Relaxed surfaces of PbSe (Pm-3m)

Miller indices refer to the conventional cell with roughly a = 3.8 Å. A slab's termination, or an adsorbate's site, needn't be the most stable one. Unless it was free, the lattice is the bulk crystal's, which may come from another functional.

A (100) slab (8 Pb and 8 Se atoms), relaxed in r2SCAN+rVV10 with the first 6 atoms held:
16
Lattice="5.2879 0 0 0 5.2879 0 0 0 29.3765" pbc="T T F"
Se 2.644 0 12.819
Se 0 2.644 12.819
Pb 0 0 14.688
Pb 2.644 2.644 14.688
Se 2.644 0 16.558
Se 0 2.644 16.558
Pb 0 0 7.527
Se 2.644 0 8.8
Se 0 2.644 8.8
Pb 2.644 2.644 10.196
Pb 0 0 11.311
Pb 2.644 2.644 18.065
Pb 0 0 19.18
Se 2.644 0 20.576
Se 0 2.644 20.576
Pb 2.644 2.644 21.849

A (100) slab (4 Pb and 4 Se atoms), relaxed in r2SCAN+rVV10 with the first 4 atoms held:
8
Lattice="3.7391 0 0 0 3.7391 0 0 0 27.507" pbc="T T F"
Pb 0 0 10.949
Se 1.87 1.87 12.819
Pb 0 0 14.688
Se 1.87 1.87 16.558
Pb 0 0 7.305
Se 1.87 1.87 8.646
Pb 0 0 18.953
Se 1.87 1.87 20.299

A (211) slab (10 Pb and 10 Se atoms), relaxed in r2SCAN+rVV10 with the first 8 atoms held:
20
Lattice="5.2879 0 0 0 6.4764 0 0 0 28.1585" pbc="T T F"
Pb 2.644 2.159 11.789
Se 2.644 5.397 11.789
Pb 0 0 13.316
Se 0 3.238 13.316
Se 2.644 1.079 14.842
Pb 2.644 4.318 14.842
Pb 0 2.159 16.369
Se 0 5.397 16.369
Se 0 5.86 7.034
Pb 0 2.216 7.449
Pb 2.644 5.957 8.354
Se 2.644 3.164 8.534
Se 0 1.483 10.287
Pb 0 4.353 10.415
Pb 2.644 6.441 17.743
Se 2.644 2.834 17.872
Se 0 1.153 19.624
Pb 0 4.837 19.804
Pb 2.644 2.102 20.71
Se 2.644 4.934 21.124

A (221) slab (24 Pb and 24 Se atoms), relaxed in r2SCAN+rVV10 with the first 22 atoms held:
48
Lattice="8.361 0 0 -3.3444 10.0332 0 0 0 29.3765" pbc="T T F"
Se 4.18 1.393 11.572
Se 2.508 6.41 11.572
Pb 5.017 4.459 12.196
Pb 3.344 9.476 12.196
Se -0.836 2.508 12.819
Se -2.508 7.525 12.819
Pb 1.672 0.557 13.442
Pb 0 5.574 13.442
Se 2.508 3.623 14.065
Se 0.836 8.64 14.065
Pb 5.017 1.672 14.688
Pb 3.344 6.689 14.688
Se 5.853 4.738 15.311
Se 4.18 9.754 15.311
Pb 0 2.787 15.935
Pb -1.672 7.804 15.935
Se 2.508 0.836 16.558
Se 0.836 5.853 16.558
Pb 3.344 3.902 17.181
Pb 1.672 8.918 17.181
Se 5.853 1.951 17.804
Se 4.18 6.967 17.804
Pb 4.731 9.106 6.631
Se 0.117 1.844 6.788
Pb 2.55 1.281 8.044
Se -1.34 8.112 7.988
Se 3.316 4.111 8.573
Pb 1.363 6.178 8.681
Se 3.09 8.789 8.893
Pb 6.862 1.985 9.161
Pb 5.041 6.729 9.616
Se -0.801 4.694 9.937
Se 0.897 0.747 10.328
Pb -0.22 8.733 10.869
Pb 1.724 3.457 11.028
Pb 6.637 4.904 18.349
Pb -3.124 9.661 18.508
Se -0.897 7.614 19.049
Se 0.801 3.667 19.44
Pb 3.32 1.632 19.761
Pb 1.499 6.376 20.216
Se 1.927 9.605 20.484
Pb 6.998 2.183 20.696
Se 5.045 4.25 20.803
Pb 5.811 7.08 21.333
Se 1.34 0.249 21.388
Se -0.117 6.517 22.589
Pb 0.286 9.288 22.745

A (310) slab (13 Pb and 13 Se atoms), relaxed in r2SCAN+rVV10 with the first 10 atoms held:
26
Lattice="3.7391 0 0 0 11.8242 0 0 0 28.609" pbc="T T F"
Se 1.87 3.547 11.94
Pb 0 9.459 11.94
Se 1.87 0 13.122
Pb 0 5.912 13.122
Pb 0 2.365 14.305
Se 1.87 8.277 14.305
Se 1.87 4.73 15.487
Pb 0 10.642 15.487
Se 1.87 1.182 16.669
Pb 0 7.095 16.669
Se 1.87 5.945 7.232
Pb 0 0.15 7.283
Se 1.87 2.136 8.387
Pb 0 7.989 8.495
Pb 0 4.553 8.898
Se 1.87 10.475 8.865
Se 1.87 7.33 10.84
Pb 0 1.45 10.897
Pb 0 3.279 17.712
Se 1.87 9.224 17.769
Pb 0 0.177 19.711
Se 1.87 6.079 19.744
Pb 0 8.565 20.114
Se 1.87 2.594 20.223
Pb 0 4.579 21.326
Se 1.87 10.609 21.377
